Relaxed point defects in Bi3In5O12 (Ia-3d)

Each is one defect in a periodic cell, named by the atoms that it adds and removes. Nearby atoms may have rearranged, and its site needn't be the most stable one. Unless it was free, the lattice is the bulk crystal's, which may come from another functional.

One In vacancy (Bi12In19O48, charge -3), relaxed in r2SCAN:
79
Lattice="6.6211 6.6211 -6.6211 6.6211 6.6211 6.6211 6.6211 -6.6211 -6.6211" pbc="T T T"
O 12.773 0.945 -11.302
In 11.587 -0.005 -9.932
In 9.928 3.273 -9.893
O 14.583 2.548 -9.659
O 10.399 1.368 -8.987
In 13.267 3.219 -8.27
O 9.104 3.608 -7.933
O 8.595 -0.279 -7.392
O 12.405 1.926 -6.953
O 7.461 -4.628 -6.927
O 13.864 4.582 -6.894
In 9.912 -1.662 -6.714
Bi 10.067 1.594 -6.688
In 9.946 4.957 -6.656
In 6.627 -6.583 -6.587
Bi 16.694 5.022 -6.562
O 7.252 2.03 -6.354
O 11.201 -0.29 -5.918
O 15.208 6.902 -5.85
O 8.588 6.193 -5.737
O 9.322 -3.043 -5.349
O 15.718 3.008 -5.309
O 10.844 3.705 -5.294
In 6.641 3.393 -4.985
Bi 13.2 3.607 -4.977
Bi 6.484 -3.369 -4.908
O 7.024 -0.859 -4.691
O 13.46 0.562 -4.625
O 12.953 5.782 -4.63
O 17.007 5.253 -4.253
O 9.544 1.365 -4.156
O 10.214 7.933 -4.143
O 14.572 9.066 -3.71
O 5.359 2.623 -3.591
O 7.942 4.042 -3.571
Bi 4.899 -0.008 -3.316
In 8.276 -0.005 -3.31
Bi 11.651 0.004 -3.314
In 9.963 3.296 -3.339
In 16.545 3.344 -3.348
Bi 8.653 6.629 -3.322
Bi 14.516 6.615 -3.317
In 9.969 9.939 -3.284
O 5.36 -2.614 -3.03
O 11.895 2.405 -2.92
O 14.569 4.174 -2.913
O 3.098 1.308 -2.768
O 9.541 -1.376 -2.46
O 10.205 5.3 -2.486
O 12.955 7.453 -1.998
O 7.022 0.854 -1.933
O 6.141 5.662 -1.933
Bi 6.494 3.364 -1.735
Bi 13.2 9.626 -1.655
In 13.228 3.27 -1.645
O 4.13 3.61 -1.369
O 9.307 3.037 -1.273
O 10.847 9.531 -1.326
O 4.657 -0.395 -0.907
O 8.599 7.025 -0.871
O 11.196 0.285 -0.698
O 12.329 4.639 -0.404
Bi 9.967 4.952 -0.308
In 6.587 0.024 -0.011
In 6.628 6.579 -0.034
In 13.211 6.591 0.006
In 9.946 8.283 0.038
In 9.908 1.661 0.092
Bi 3.368 1.674 0.293
O 7.484 4.634 0.316
O 12.396 11.314 0.329
O 5.696 1.972 0.416
O 11.285 7.019 0.909
O 10.766 2.99 1.378
In 6.612 3.35 1.636
O 9.717 5.307 2.762
O 5.284 4.2 2.924
In 8.274 6.62 3.309
O 6.841 6.064 4.626

One interstitial O atom (Bi12In20O49, charge -2), loosely relaxed in r2SCAN:
81
Lattice="6.6211 6.6211 -6.6211 6.6211 6.6211 6.6211 6.6211 -6.6211 -6.6211" pbc="T T T"
O 12.654 0.756 -11.301
In 11.534 -0.103 -9.861
O 14.575 2.605 -9.395
O 10.236 1.298 -9.117
In 13.161 3.434 -8.22
O 9.11 3.569 -7.987
O 8.633 -0.31 -7.435
O 7.34 -4.643 -7.157
O 12.425 2.017 -6.933
O 14.065 4.678 -6.881
In 10.044 -1.601 -6.699
In 10.017 4.904 -6.739
In 6.647 0.002 -6.572
Bi 9.936 1.652 -6.622
Bi 16.553 4.967 -6.616
O 7.45 2.007 -6.294
O 8.585 6.046 -5.895
O 11.296 -0.26 -5.81
O 15.255 6.95 -5.787
O 9.215 -2.779 -5.284
O 15.729 2.987 -5.314
O 10.753 3.611 -5.328
Bi 6.798 -3.516 -4.959
In 6.609 3.323 -4.973
Bi 13.243 3.308 -4.967
O 8.285 8.242 -4.958
O 6.916 -0.768 -4.592
O 13.572 0.835 -4.622
O 12.944 5.803 -4.603
O 9.607 1.303 -4.143
O 16.815 5.259 -4.124
O 10.491 7.959 -4.026
O 5.298 2.502 -3.64
O 7.908 4.084 -3.611
O 14.542 9.106 -3.635
Bi 8.301 6.744 -3.447
Bi 4.969 -0.03 -3.287
In 8.284 -0.009 -3.299
Bi 11.586 -0.001 -3.309
In 9.889 3.308 -3.343
Bi 14.905 6.616 -3.309
In 9.941 9.936 -3.301
In 11.654 6.539 -3.19
O 11.882 2.497 -3.05
O 14.543 4.125 -3.002
O 5.217 -2.453 -2.931
O 9.634 -1.306 -2.474
O 3.008 1.289 -2.523
O 10.273 5.248 -2.494
O 6.957 0.81 -1.978
O 6.262 5.782 -1.935
O 12.985 7.446 -1.942
Bi 6.597 3.329 -1.656
In 13.131 3.393 -1.709
Bi 13.249 9.925 -1.658
O 4.163 3.676 -1.385
O 9.131 2.979 -1.329
O 10.771 9.63 -1.305
O 11.242 0.301 -0.852
O 4.701 -0.359 -0.833
O 8.639 6.937 -0.797
O 12.373 4.72 -0.396
In 6.626 0.047 0.034
In 9.951 1.646 -0.013
Bi 9.961 4.961 -0.014
In 6.665 6.653 -0.007
In 9.941 8.281 -0.01
In 13.24 13.234 -0.006
Bi 3.166 1.646 0.17
O 5.849 2.027 0.304
O 7.429 4.644 0.329
O 12.396 11.243 0.307
O 11.256 6.957 0.818
O 10.687 3.03 1.277
In 6.613 3.33 1.661
O 9.594 5.298 2.496
O 5.312 4.154 3.007
In 9.927 3.286 3.265
In 8.272 6.619 3.319
In 9.908 9.887 3.314
O 6.925 5.787 4.616

One interstitial Bi atom (Bi13In20O48, charge +5), loosely relaxed in r2SCAN:
81
Lattice="6.6211 6.6211 -6.6211 6.6211 6.6211 6.6211 6.6211 -6.6211 -6.6211" pbc="T T T"
O 12.858 0.85 -11.395
In 11.594 0.078 -9.895
In 9.839 3.355 -9.824
O 14.614 2.413 -9.64
O 10.376 1.437 -9
In 13.186 3.257 -8.346
O 9.079 3.668 -7.845
O 8.621 -0.272 -7.339
O 14.112 4.58 -7.092
O 7.476 -4.772 -7.004
O 12.51 2.004 -6.891
In 9.876 -1.735 -6.681
Bi 9.792 1.586 -6.692
In 13.325 6.503 -6.68
Bi 16.511 4.875 -6.62
In 13.123 -0.056 -6.54
In 9.967 4.97 -6.547
O 7.48 1.959 -6.279
O 11.177 -0.431 -5.794
O 8.471 6.238 -5.777
O 15.202 6.969 -5.75
O 15.797 3.065 -5.345
O 9.035 -3.023 -5.249
O 10.858 3.763 -5.176
Bi 6.115 -2.846 -4.992
Bi 13.153 3.161 -5.01
In 6.636 3.317 -5.011
Bi 8.235 8.231 -5.005
O 6.836 -0.737 -4.696
O 13.605 0.877 -4.671
O 12.972 5.901 -4.623
O 16.908 5.402 -4.154
O 10.223 7.989 -4.209
O 9.677 1.282 -4.081
O 5.335 2.473 -3.666
O 7.986 3.998 -3.58
O 14.525 9.152 -3.566
Bi 4.93 0.172 -3.535
Bi 14.834 6.551 -3.452
In 8.255 -0.007 -3.383
In 16.602 3.419 -3.402
In 11.509 6.553 -3.367
Bi 11.505 -0.017 -3.327
In 10.037 3.215 -3.259
In 10.008 10.003 -3.236
O 5.239 -2.443 -3.008
O 12.034 2.485 -2.974
O 14.682 4.235 -2.864
Bi 8.244 6.118 -2.844
O 9.642 -1.269 -2.602
O 3.041 1.364 -2.623
O 10.226 5.237 -2.436
O 12.8 7.45 -2.059
O 6.99 0.837 -2.018
O 6.263 5.774 -1.945
Bi 6.793 3.082 -1.691
Bi 13.246 9.906 -1.727
In 13.323 3.348 -1.643
O 4.181 3.606 -1.381
O 9.094 2.951 -1.285
O 10.643 9.629 -1.273
O 11.221 0.372 -0.956
O 4.677 -0.362 -0.847
O 8.54 6.836 -0.737
Bi 3.78 1.621 -0.505
O 12.393 4.672 -0.354
In 13.182 6.699 -0.116
In 9.94 1.604 0.016
In 9.859 8.249 -0.005
O 5.886 1.922 0.216
Bi 9.702 4.925 0.176
O 12.319 11.201 0.336
O 7.456 4.605 0.373
O 11.223 6.985 0.84
O 10.619 3.037 1.367
In 6.615 3.235 1.636
O 9.573 5.33 2.475
O 5.343 4.039 3.001
In 8.23 6.636 3.315
O 6.965 5.689 4.581
In 6.468 6.468 6.467

One interstitial Bi atom (Bi13In20O48, charge +3), loosely relaxed in r2SCAN:
81
Lattice="6.6211 6.6211 -6.6211 6.6211 6.6211 6.6211 6.6211 -6.6211 -6.6211" pbc="T T T"
O 12.66 0.927 -11.472
In 11.619 0.072 -9.937
In 9.846 3.349 -9.834
O 14.749 2.395 -9.385
O 10.254 1.349 -9.103
In 13.241 3.248 -8.303
O 9.123 3.661 -7.879
O 8.587 -0.318 -7.452
O 7.544 -4.842 -7.19
O 14.056 4.576 -6.972
O 12.407 1.965 -6.945
In 9.866 -1.682 -6.622
Bi 9.941 1.66 -6.625
Bi 16.543 4.958 -6.615
In 13.33 6.528 -6.648
In 13.15 -0.029 -6.537
In 9.927 4.999 -6.549
O 7.438 2.021 -6.301
O 11.195 -0.348 -5.811
O 15.261 6.944 -5.795
O 8.392 6.046 -5.699
O 15.746 2.995 -5.329
O 10.763 3.636 -5.271
O 9.013 -2.77 -5.118
Bi 8.263 -4.976 -4.975
Bi 6.175 -2.862 -4.963
Bi 13.235 3.315 -4.96
In 6.677 3.383 -4.981
O 6.841 -0.716 -4.681
O 12.923 5.79 -4.653
O 13.57 0.825 -4.609
O 10.477 8.127 -4.233
O 9.616 1.295 -4.127
O 16.899 5.365 -4.118
O 5.352 2.501 -3.663
O 14.533 9.12 -3.623
Bi 4.969 0.2 -3.506
O 7.998 4.025 -3.518
In 8.293 -0.055 -3.356
In 16.594 3.407 -3.396
In 11.56 6.623 -3.375
Bi 11.587 -0.004 -3.323
In 10.033 3.223 -3.272
Bi 14.903 6.611 -3.306
O 5.274 -2.468 -2.986
O 11.99 2.508 -2.966
O 14.596 4.14 -2.987
Bi 8.281 6.172 -2.86
O 3.106 1.374 -2.594
O 10.259 5.275 -2.467
O 9.618 -1.282 -2.435
O 6.976 0.814 -2.026
O 6.298 5.788 -1.967
O 12.888 7.439 -2.043
Bi 6.821 3.112 -1.656
Bi 13.251 9.912 -1.657
In 13.317 3.308 -1.623
O 9.124 2.956 -1.272
O 4.156 3.638 -1.346
O 10.812 9.613 -1.285
O 11.205 0.319 -0.904
O 4.656 -0.322 -0.831
O 8.562 6.837 -0.719
Bi 3.763 1.661 -0.444
O 12.411 4.657 -0.323
In 13.124 -0.116 -0.121
In 13.213 6.708 -0.092
In 9.887 8.288 -0.06
In 10.001 1.638 0.057
O 5.906 1.941 0.218
Bi 9.735 4.963 0.199
O 12.339 11.209 0.322
O 7.438 4.594 0.354
O 11.215 6.974 0.818
O 10.646 3.103 1.374
In 6.564 3.266 1.67
O 9.579 5.348 2.499
O 5.333 4.194 2.985
In 3.412 3.412 3.411
In 8.263 6.679 3.376
O 6.938 5.727 4.581

One interstitial Bi atom (Bi13In20O48, charge +4, atomic moments summing to 0.9 μB), loosely relaxed in r2SCAN:
81
Lattice="6.6211 6.6211 -6.6211 6.6211 6.6211 6.6211 6.6211 -6.6211 -6.6211" pbc="T T T"
O 12.728 0.835 -11.456
In 11.585 0.07 -9.913
In 9.845 3.357 -9.835
O 14.623 2.424 -9.565
O 10.395 1.445 -8.991
In 13.196 3.266 -8.339
O 9.097 3.643 -7.86
O 8.639 -0.259 -7.358
O 7.464 -4.835 -7.133
O 14.092 4.589 -7.062
O 12.492 2.02 -6.879
In 9.886 -1.724 -6.671
Bi 9.808 1.593 -6.723
In 13.326 6.511 -6.664
Bi 16.516 4.866 -6.619
In 9.949 4.964 -6.553
In 13.132 -0.039 -6.541
O 7.488 1.962 -6.266
O 11.192 -0.408 -5.808
O 8.411 6.11 -5.786
O 15.206 6.983 -5.744
O 15.828 3.058 -5.348
O 9.045 -2.948 -5.242
O 10.867 3.781 -5.171
Bi 6.143 -2.856 -4.989
Bi 13.127 3.175 -5.01
In 6.646 3.339 -5.019
Bi 8.21 8.21 -5.029
O 6.842 -0.74 -4.695
O 13.618 0.884 -4.669
O 12.986 5.883 -4.606
O 10.297 7.998 -4.199
O 9.674 1.278 -4.05
O 16.885 5.383 -4.14
O 5.354 2.481 -3.661
O 7.979 3.995 -3.562
O 14.52 9.185 -3.569
Bi 4.923 0.172 -3.537
In 8.252 -0.019 -3.374
In 16.604 3.407 -3.394
Bi 14.836 6.52 -3.436
In 11.518 6.565 -3.358
Bi 11.491 -0.023 -3.33
In 10.027 3.223 -3.258
In 9.988 9.985 -3.255
O 5.245 -2.439 -3.013
O 12.017 2.502 -2.994
O 14.691 4.246 -2.845
Bi 8.247 6.142 -2.85
O 9.645 -1.276 -2.6
O 3.059 1.356 -2.625
O 10.222 5.245 -2.432
O 6.999 0.842 -2.006
O 12.826 7.434 -2.047
O 6.264 5.791 -1.948
Bi 6.793 3.081 -1.696
Bi 13.243 9.905 -1.74
In 13.317 3.33 -1.649
O 4.187 3.602 -1.374
O 9.104 2.956 -1.266
O 10.649 9.633 -1.283
O 11.209 0.365 -0.991
O 4.675 -0.359 -0.829
O 8.541 6.842 -0.74
Bi 3.772 1.626 -0.479
O 12.412 4.671 -0.352
In 13.2 6.699 -0.108
In 9.963 1.596 0.025
In 9.87 8.248 -0.022
O 5.884 1.923 0.222
Bi 9.7 4.92 0.175
O 12.278 11.191 0.338
O 7.46 4.618 0.383
O 11.236 6.997 0.844
O 10.616 3.056 1.359
In 6.6 3.246 1.635
O 9.576 5.349 2.483
O 5.333 4.043 3.005
In 8.221 6.646 3.337
O 6.966 5.647 4.573
In 6.455 6.455 6.455

One interstitial Bi atom (Bi13In20O48, charge +2, atomic moments summing to 0.8 μB), loosely relaxed in r2SCAN:
81
Lattice="6.6211 6.6211 -6.6211 6.6211 6.6211 6.6211 6.6211 -6.6211 -6.6211" pbc="T T T"
O 12.666 0.947 -11.508
In 11.634 0.089 -9.977
In 9.863 3.328 -9.826
In 16.612 3.392 -9.817
O 14.724 2.397 -9.437
O 10.257 1.324 -9.091
In 13.263 3.244 -8.3
O 9.129 3.624 -7.868
O 8.583 -0.286 -7.436
O 7.454 -4.863 -7.257
O 14.074 4.569 -6.966
O 12.38 1.989 -6.943
In 9.85 -1.667 -6.609
In 13.138 -0.006 -6.551
Bi 9.938 1.658 -6.638
Bi 16.526 4.956 -6.608
In 13.346 6.513 -6.608
In 9.927 4.976 -6.545
O 7.415 2.026 -6.275
O 11.186 -0.335 -5.802
O 15.278 6.922 -5.769
O 8.36 5.988 -5.738
O 15.741 3.026 -5.346
O 10.758 3.623 -5.252
O 8.998 -2.735 -5.107
Bi 13.189 3.32 -4.952
In 6.68 3.407 -4.96
Bi 6.225 -2.963 -4.942
O 6.834 -0.736 -4.652
O 13.526 0.825 -4.62
O 12.929 5.758 -4.621
O 9.6 1.3 -4.1
O 16.891 5.386 -4.131
O 10.51 8.115 -4.129
O 5.338 2.481 -3.687
O 14.537 9.133 -3.575
Bi 4.951 0.2 -3.529
O 7.98 4.056 -3.495
In 16.575 3.427 -3.417
In 8.274 -0.055 -3.346
Bi 11.545 -0.011 -3.329
In 10 3.247 -3.265
In 11.58 6.59 -3.331
Bi 14.915 6.597 -3.282
O 5.279 -2.54 -2.999
O 11.967 2.542 -2.976
O 14.58 4.173 -2.99
Bi 8.281 6.282 -2.865
O 3.021 1.367 -2.754
O 10.24 5.277 -2.46
O 9.598 -1.287 -2.435
O 7.008 0.837 -1.99
O 6.318 5.88 -1.974
O 12.89 7.426 -2.002
Bi 6.85 3.092 -1.634
In 13.292 3.339 -1.638
Bi 13.237 9.889 -1.628
O 4.11 3.794 -1.419
O 9.102 2.94 -1.256
O 10.817 9.606 -1.278
O 11.176 0.321 -0.932
O 4.733 -0.471 -0.793
Bi 3.979 1.663 -0.666
O 8.567 6.872 -0.707
O 12.439 4.652 -0.293
In 13.088 -0.111 -0.119
In 13.219 6.689 -0.051
In 9.9 8.299 -0.035
In 9.996 1.625 0.067
Bi 9.743 4.959 0.216
O 6.059 1.947 0.313
O 12.312 11.212 0.348
O 7.46 4.641 0.39
O 11.214 6.981 0.844
Bi 1.876 1.611 1.398
O 10.633 3.091 1.366
In 6.597 3.326 1.723
O 9.553 5.316 2.493
O 5.29 4.21 2.988
In 8.204 6.63 3.344
O 6.921 5.685 4.591

One interstitial In atom (Bi12In21O48, charge +3), loosely relaxed in r2SCAN:
81
Lattice="6.6211 6.6211 -6.6211 6.6211 6.6211 6.6211 6.6211 -6.6211 -6.6211" pbc="T T T"
O 12.838 0.937 -11.383
In 11.642 0.092 -9.939
In 9.859 3.351 -9.829
O 14.682 2.378 -9.537
O 10.255 1.347 -9.105
In 13.249 3.224 -8.329
O 9.118 3.682 -7.864
O 8.585 -0.326 -7.455
O 7.559 -4.76 -7.025
O 14.064 4.558 -6.997
O 12.41 1.963 -6.95
In 13.316 6.52 -6.658
In 9.843 -1.706 -6.613
Bi 9.937 1.661 -6.623
Bi 16.55 4.96 -6.619
In 13.141 -0.036 -6.55
In 9.925 5.022 -6.531
O 7.434 2.006 -6.316
O 11.18 -0.374 -5.8
O 15.248 6.928 -5.803
O 8.482 6.217 -5.685
O 15.748 3.01 -5.318
O 10.759 3.634 -5.275
O 9 -2.917 -5.181
Bi 6.2 -2.89 -4.966
In 6.66 3.344 -4.981
Bi 13.239 3.313 -4.963
O 6.864 -0.717 -4.677
O 12.915 5.79 -4.658
O 13.551 0.817 -4.619
O 10.325 8.06 -4.244
O 9.632 1.304 -4.122
O 16.92 5.381 -4.124
O 5.335 2.482 -3.665
O 14.544 9.125 -3.609
Bi 4.969 0.177 -3.486
O 7.988 4.026 -3.549
In 16.594 3.414 -3.382
In 11.535 6.629 -3.398
In 8.292 -0.028 -3.347
Bi 11.588 -0.002 -3.315
In 10.036 3.239 -3.271
Bi 14.9 6.615 -3.309
O 5.272 -2.475 -2.985
O 14.59 4.138 -2.988
O 12.002 2.498 -2.943
Bi 8.277 6.202 -2.892
O 3.075 1.366 -2.595
O 9.617 -1.291 -2.463
O 10.258 5.274 -2.476
O 12.864 7.446 -2.061
O 6.981 0.832 -2.018
O 6.295 5.789 -1.963
Bi 6.799 3.133 -1.657
Bi 13.247 9.923 -1.658
In 13.334 3.303 -1.601
O 9.103 2.955 -1.289
O 4.144 3.638 -1.348
O 10.778 9.615 -1.293
O 11.225 0.323 -0.859
O 4.659 -0.325 -0.833
O 8.568 6.862 -0.718
Bi 3.733 1.658 -0.417
O 12.411 4.66 -0.327
In 13.206 6.693 -0.101
In 9.964 1.64 0.039
In 9.897 8.289 -0.029
O 5.906 1.946 0.241
Bi 9.756 4.963 0.176
O 12.383 11.226 0.325
O 7.455 4.604 0.357
O 11.224 6.977 0.835
O 10.646 3.072 1.367
In 1.652 1.652 1.652
In 6.594 3.276 1.668
O 9.577 5.334 2.48
O 5.326 4.159 2.989
In 8.262 6.662 3.341
In 3.382 3.382 3.382
O 6.943 5.767 4.601
In 6.546 6.545 6.544

Bi in place of one In atom (Bi13In19O48, charge +2), loosely relaxed in r2SCAN:
80
Lattice="6.6211 6.6211 -6.6211 6.6211 6.6211 6.6211 6.6211 -6.6211 -6.6211" pbc="T T T"
O 12.666 0.947 -11.443
In 11.656 -0.062 -9.959
O 14.498 2.652 -9.72
O 10.17 1.243 -9.359
In 13.239 3.254 -8.196
O 9.297 3.49 -7.901
O 8.5 -0.458 -7.614
O 7.567 -4.817 -7.2
O 14.215 4.752 -7.199
O 12.254 1.877 -7.082
Bi 16.416 4.838 -6.659
In 9.909 5.035 -6.684
In 9.875 -1.574 -6.628
In 6.623 0.001 -6.622
Bi 9.917 1.782 -6.618
O 7.554 1.924 -6.2
O 11.37 -0.572 -5.653
O 8.427 6.051 -5.679
O 15.17 7.042 -5.69
O 9.273 -3.098 -5.368
O 15.872 3.082 -5.388
O 10.511 3.549 -5.377
In 6.683 3.334 -5.038
Bi 6.657 -3.173 -4.838
O 7.197 -0.971 -4.75
Bi 13.244 3.294 -4.839
O 13.663 0.932 -4.697
O 12.784 5.632 -4.745
O 9.706 1.237 -3.997
O 16.733 5.342 -3.951
O 10.143 7.877 -3.973
O 5.379 2.736 -3.55
Bi 11.462 -0.036 -3.451
O 7.901 3.947 -3.494
O 14.479 9.246 -3.54
In 11.666 6.618 -3.371
In 3.312 -3.312 -3.312
Bi 4.842 -0.006 -3.296
In 8.198 0.004 -3.254
In 3.312 3.309 -3.313
In 9.933 3.31 -3.312
Bi 15.023 6.623 -3.33
Bi 8.403 6.656 -3.174
O 5.386 -2.626 -3.083
O 11.965 2.675 -3.13
O 14.489 3.888 -3.075
O 9.722 -1.255 -2.655
O 3.133 1.277 -2.677
O 10.159 5.385 -2.627
O 7.087 0.993 -1.876
O 6.205 5.693 -1.93
O 12.662 7.593 -1.871
Bi 6.619 3.325 -1.786
Bi 13.205 9.793 -1.788
In 13.186 3.29 -1.588
O 10.594 9.721 -1.258
O 9.357 3.072 -1.246
O 3.996 3.539 -1.239
O 8.498 7.194 -0.974
O 4.696 -0.418 -0.932
O 11.437 0.569 -0.947
O 12.314 4.698 -0.423
In 6.623 0.001 -0.001
Bi 3.451 1.784 0.036
Bi 9.95 4.838 -0.006
In 6.623 6.622 -0.002
In 9.994 8.196 0.001
In 9.957 1.586 0.06
O 7.615 4.748 0.463
O 5.651 1.872 0.573
O 12.298 11.442 0.577
O 11.365 7.079 0.991
O 10.571 3.13 1.277
In 6.628 3.368 1.571
O 9.696 5.375 2.737
O 5.367 3.968 3.095
In 3.311 3.311 3.308
In 8.209 6.682 3.33
O 7.198 5.675 4.815
Bi 6.622 6.622 6.618

Bi in place of one In atom (Bi13In19O48, charge +1, atomic moments summing to 0.9 μB), relaxed in r2SCAN:
80
Lattice="6.6211 6.6211 -6.6211 6.6211 6.6211 6.6211 6.6211 -6.6211 -6.6211" pbc="T T T"
O 12.705 0.989 -11.314
In 11.654 0.001 -9.869
O 14.502 2.678 -9.723
O 10.114 1.248 -9.28
In 13.244 3.28 -8.199
O 9.333 3.527 -7.879
O 8.469 -0.547 -7.628
O 7.616 -4.693 -7.165
O 12.239 1.84 -7.182
O 14.216 4.748 -7.178
Bi 9.931 1.771 -6.656
In 9.898 -1.577 -6.619
In 6.623 0 -6.623
Bi 16.476 4.837 -6.644
In 9.999 5.032 -6.621
O 7.593 1.887 -6.18
O 11.366 -0.549 -5.651
O 15.136 7.058 -5.652
O 8.552 6.079 -5.631
O 9.297 -3.103 -5.363
O 15.91 3.096 -5.374
O 10.589 3.492 -5.374
In 6.623 3.249 -5.034
Bi 13.211 3.31 -4.851
Bi 6.646 -3.233 -4.837
O 12.687 5.618 -4.782
O 7.18 -0.973 -4.749
O 13.687 0.975 -4.738
O 9.717 1.249 -3.955
O 16.768 5.366 -3.911
O 10.139 7.88 -3.947
O 5.375 2.658 -3.495
O 7.879 3.911 -3.527
O 14.491 9.286 -3.528
Bi 11.46 -0.022 -3.389
In 3.312 -3.31 -3.312
Bi 4.853 0.032 -3.311
In 8.2 -0.003 -3.278
In 3.312 3.311 -3.312
In 9.933 3.31 -3.312
In 11.666 6.624 -3.346
Bi 15.013 6.59 -3.313
Bi 8.406 6.641 -3.235
O 5.374 -2.663 -3.097
O 11.988 2.71 -3.097
O 14.49 3.965 -3.129
O 9.727 -1.259 -2.678
O 3.098 1.255 -2.713
O 10.149 5.371 -2.67
O 6.18 5.649 -1.889
O 12.688 7.595 -1.877
O 7.177 1.004 -1.844
Bi 6.654 3.312 -1.773
Bi 13.22 9.855 -1.788
In 13.243 3.372 -1.59
O 10.569 9.725 -1.261
O 9.277 3.129 -1.249
O 3.955 3.526 -1.25
O 4.732 -0.437 -0.974
O 11.315 0.542 -0.994
O 8.503 7.168 -0.974
O 12.274 4.734 -0.444
Bi 0.002 0 -0.002
In 6.623 0.001 -0.002
In 9.87 1.59 -0.002
Bi 3.389 1.785 0.02
Bi 9.934 4.851 0.032
In 6.623 6.622 -0.002
In 9.967 8.199 -0.004
O 12.251 11.315 0.54
O 5.651 1.876 0.551
O 7.628 4.783 0.559
O 11.397 7.17 1.002
O 10.534 3.095 1.255
In 6.62 3.345 1.575
O 9.752 5.373 2.655
O 5.362 3.943 3.1
In 8.212 6.622 3.243
In 3.311 3.31 3.309
O 7.159 5.632 4.686

In in place of one Bi atom (Bi11In21O48, charge -2), relaxed in r2SCAN:
80
Lattice="6.6211 6.6211 -6.6211 6.6211 6.6211 6.6211 6.6211 -6.6211 -6.6211" pbc="T T T"
O 12.126 1.106 -11.815
In 12.001 0.003 -9.937
O 14.509 2.758 -9.926
In 9.987 3.306 -9.789
O 10.322 1.235 -9.374
In 13.443 3.065 -8.201
O 12.114 -1.098 -8.062
O 9.314 3.483 -7.777
O 8.572 -0.508 -7.577
O 7.648 -4.87 -7.274
O 14.208 4.739 -7.251
O 12.244 1.974 -6.975
In 10.256 -1.539 -6.924
Bi 16.543 4.84 -6.794
In 6.653 0.041 -6.626
In 13.174 0.031 -6.552
In 9.898 5.064 -6.559
In 13.262 6.59 -6.613
Bi 9.905 1.777 -6.457
O 7.6 1.913 -5.999
O 15.172 7.174 -5.653
O 8.172 5.647 -5.571
O 9.514 -3.015 -5.547
O 11.287 -0.409 -5.538
O 15.921 3.134 -5.474
O 10.488 3.555 -5.246
In 6.888 3.631 -5.056
Bi 6.467 -3.185 -4.857
Bi 13.232 3.332 -4.843
O 12.661 5.655 -4.759
O 7.058 -0.939 -4.729
O 13.782 1.028 -4.729
O 10.021 7.786 -4.061
O 16.937 5.408 -3.901
O 9.72 1.286 -3.842
O 5.469 2.809 -3.655
O 14.564 9.27 -3.474
Bi 4.816 -0.011 -3.325
In 8.183 -0.001 -3.303
Bi 11.451 -0.01 -3.315
O 7.921 3.865 -3.291
In 8.285 6.61 -3.28
In 11.581 6.622 -3.317
Bi 15.212 6.632 -3.319
O 12.056 2.758 -3.057
In 9.977 3.33 -3.148
O 14.58 3.968 -3.145
O 5.442 -2.745 -2.995
O 3.132 1.292 -2.905
O 9.717 -1.301 -2.789
O 10.053 5.431 -2.562
O 7.047 0.946 -1.894
O 12.643 7.588 -1.857
Bi 6.476 3.193 -1.783
Bi 13.204 9.895 -1.782
In 13.395 3.362 -1.567
O 3.944 3.304 -1.374
O 10.477 9.677 -1.381
O 11.257 0.389 -1.085
O 9.534 3.003 -1.082
O 8.237 7.47 -1.059
O 4.668 -0.458 -0.932
O 12.33 4.753 -0.524
In 13.153 -0.044 -0.084
In 9.901 8.17 -0.056
Bi 3.324 1.77 0.026
Bi 9.932 4.848 -0.045
In 10.258 1.539 0.307
O 12.214 11.257 0.341
O 5.675 1.86 0.537
O 7.646 4.822 0.595
O 11.305 7.078 0.941
O 10.575 3.325 1.371
In 6.765 3.25 1.56
O 9.719 5.349 2.892
O 5.413 3.835 3.049
In 3.327 3.271 3.144
In 10.012 9.956 3.15
In 8.175 6.648 3.337
O 7.136 5.587 4.714
